Relaxed surfaces of TaMn3 (Fm-3m)

Miller indices refer to the conventional cell with roughly a = 6.0 Å. A slab's termination, or an adsorbate's site, needn't be the most stable one. Unless it was free, the lattice is the bulk crystal's, which may come from another functional.

A (110) slab (12 Mn and 4 Ta atoms, net moment 3.3 μB), relaxed in r2SCAN:
16
Lattice="4.3846 0 0 0 6.2007 0 0 0 21.4769" pbc="T T F"
Ta 0 0 7.469
Mn 0 3.1 7.456
Mn 2.192 1.542 7.588
Mn 2.192 4.659 7.588
Mn 0 1.503 9.562
Mn 0 4.698 9.562
Mn 2.192 0 9.687
Ta 2.192 3.1 9.685
Ta 0 0 11.792
Mn 0 3.1 11.79
Mn 2.192 1.597 11.915
Mn 2.192 4.604 11.915
Mn 0 1.558 13.889
Mn 0 4.642 13.889
Mn 2.192 0 14.021
Ta 2.192 3.1 14.008

A (110) slab with H added as an adsorbate (1 H, 24 Mn and 8 Ta atoms, net moment 7.8 μB), relaxed in r2SCAN with the first 16 atoms held:
33
Lattice="4.3846 6.2007 0 -4.3846 6.2007 0 0 0 21.4769" pbc="T T F"
Ta 0 0 6.219
Mn 0 3.1 6.206
Ta 0 6.201 6.219
Mn 0 9.301 6.206
Mn -2.192 4.659 6.338
Mn 2.192 4.659 6.338
Mn -2.192 7.743 6.338
Mn 2.192 7.743 6.338
Mn 0 1.503 8.312
Mn 0 4.698 8.312
Mn 0 7.704 8.312
Mn 0 10.898 8.312
Ta -2.192 3.1 8.435
Ta 2.192 3.1 8.435
Mn -2.192 6.201 8.437
Mn 2.192 6.201 8.437
Mn 0 3.1 10.522
Ta 0 6.211 10.552
Mn 0 9.301 10.578
Ta 0 12.39 10.552
Mn -2.18 4.597 10.703
Mn 2.18 4.597 10.703
Mn -2.204 7.805 10.704
Mn 2.204 7.805 10.704
Mn 0 1.516 12.631
Mn 0 4.683 12.63
Mn 0 7.782 12.681
Mn 0 10.824 12.681
Ta -2.146 3.102 12.806
Ta 2.146 3.102 12.806
Mn -2.191 6.201 12.798
Mn 2.191 6.201 12.798
H 0 3.096 13.66

A (110) slab with H added as an adsorbate (1 H, 24 Mn and 8 Ta atoms, net moment 7.9 μB), relaxed in r2SCAN with the first 16 atoms held:
33
Lattice="4.3846 6.2007 0 -4.3846 6.2007 0 0 0 21.4769" pbc="T T F"
Ta 0 0 6.219
Mn 0 3.1 6.206
Ta 0 6.201 6.219
Mn 0 9.301 6.206
Mn -2.192 4.659 6.338
Mn 2.192 4.659 6.338
Mn -2.192 7.743 6.338
Mn 2.192 7.743 6.338
Mn 0 1.503 8.312
Mn 0 4.698 8.312
Mn 0 7.704 8.312
Mn 0 10.898 8.312
Ta -2.192 3.1 8.435
Ta 2.192 3.1 8.435
Mn -2.192 6.201 8.437
Mn 2.192 6.201 8.437
Mn 0.003 3.1 10.549
Ta -4.373 6.204 10.548
Ta 0.002 6.201 10.546
Mn 2.198 7.776 10.632
Mn 0.012 9.309 10.553
Mn -2.185 4.599 10.652
Mn 2.203 4.606 10.671
Mn -2.184 7.799 10.694
Mn 0.01 1.581 12.645
Mn 0.049 4.651 12.639
Mn 0.019 7.769 12.64
Mn 0.01 10.869 12.697
Ta -2.198 3.145 12.782
Mn -2.182 6.199 12.777
Mn 2.212 6.234 12.77
Ta -2.181 9.315 12.786
H -2.766 4.734 13.812

A (110) slab with H added as an adsorbate (1 H, 24 Mn and 8 Ta atoms, net moment 7.9 μB), relaxed in r2SCAN with the first 16 atoms held:
33
Lattice="4.3846 6.2007 0 -4.3846 6.2007 0 0 0 21.4769" pbc="T T F"
Ta 0 0 6.219
Mn 0 3.1 6.206
Ta 0 6.201 6.219
Mn 0 9.301 6.206
Mn -2.192 4.659 6.338
Mn 2.192 4.659 6.338
Mn -2.192 7.743 6.338
Mn 2.192 7.743 6.338
Mn 0 1.503 8.312
Mn 0 4.698 8.312
Mn 0 7.704 8.312
Mn 0 10.898 8.312
Ta -2.192 3.1 8.435
Ta 2.192 3.1 8.435
Mn -2.192 6.201 8.437
Mn 2.192 6.201 8.437
Ta -4.381 6.2 10.544
Ta -0.004 6.2 10.544
Mn 0.005 3.097 10.551
Mn 2.192 4.623 10.63
Mn -0.005 9.298 10.551
Mn -2.192 4.609 10.688
Mn -2.192 7.804 10.651
Mn 2.192 7.794 10.66
Mn 0.006 4.628 12.643
Mn -0.006 10.829 12.643
Mn -0.022 1.542 12.666
Mn 0.022 7.743 12.666
Mn -2.192 6.201 12.769
Mn 2.192 6.169 12.763
Ta -2.192 9.263 12.782
Ta 2.192 9.288 12.771
H -2.192 7.639 13.871

A (110) slab with CO added as an adsorbate (1 C, 24 Mn, 1 O and 8 Ta atoms, net moment 8.1 μB), relaxed in r2SCAN with the first 16 atoms held:
34
Lattice="4.3846 6.2007 0 -4.3846 6.2007 0 0 0 21.4769" pbc="T T F"
Ta 0 0 6.219
Mn 0 3.1 6.206
Ta 0 6.201 6.219
Mn 0 9.301 6.206
Mn -2.192 4.659 6.338
Mn 2.192 4.659 6.338
Mn -2.192 7.743 6.338
Mn 2.192 7.743 6.338
Mn 0 1.503 8.312
Mn 0 4.698 8.312
Mn 0 7.704 8.312
Mn 0 10.898 8.312
Ta -2.192 3.1 8.435
Ta 2.192 3.1 8.435
Mn -2.192 6.201 8.437
Mn 2.192 6.201 8.437
Ta -0.03 6.215 10.547
Ta -0.021 12.36 10.515
Mn -0.039 3.103 10.567
Mn 2.17 7.748 10.628
Mn -0.015 9.288 10.581
Mn -2.195 4.598 10.707
Mn 2.146 4.599 10.689
Mn -2.248 7.801 10.663
Mn -0.038 1.36 12.642
Mn -0.018 4.905 12.745
Mn -2.247 6.23 12.705
Mn -0.008 7.782 12.699
Mn -0.05 10.798 12.674
Ta -2.12 3.102 12.835
Ta 2.07 3.069 12.806
Mn 2.175 6.211 12.752
C 0.077 3.074 13.665
O -0.835 3.762 14.362

A (110) slab (24 Mn and 8 Ta atoms, net moment 7.1 μB), relaxed in r2SCAN with the first 16 atoms held:
32
Lattice="4.3846 6.2007 0 -4.3846 6.2007 0 0 0 21.4769" pbc="T T F"
Ta 0 0 6.219
Mn 0 3.1 6.206
Ta 0 6.201 6.219
Mn 0 9.301 6.206
Mn -2.192 4.659 6.338
Mn 2.192 4.659 6.338
Mn -2.192 7.743 6.338
Mn 2.192 7.743 6.338
Mn 0 1.503 8.312
Mn 0 4.698 8.312
Mn 0 7.704 8.312
Mn 0 10.898 8.312
Ta -2.192 3.1 8.435
Ta 2.192 3.1 8.435
Mn -2.192 6.201 8.437
Mn 2.192 6.201 8.437
Mn -0.003 3.1 10.545
Ta -0.003 6.201 10.545
Ta 4.382 6.2 10.546
Mn -0.003 9.301 10.544
Mn -2.197 4.603 10.671
Mn 2.188 4.604 10.672
Mn -2.196 7.799 10.671
Mn 2.188 7.797 10.671
Mn -0.003 1.556 12.643
Mn -0.004 4.644 12.643
Mn -0.005 7.756 12.643
Mn -0.004 10.845 12.643
Ta 2.188 3.101 12.768
Mn -2.196 6.201 12.78
Mn 2.188 6.201 12.78
Ta 2.188 9.301 12.767
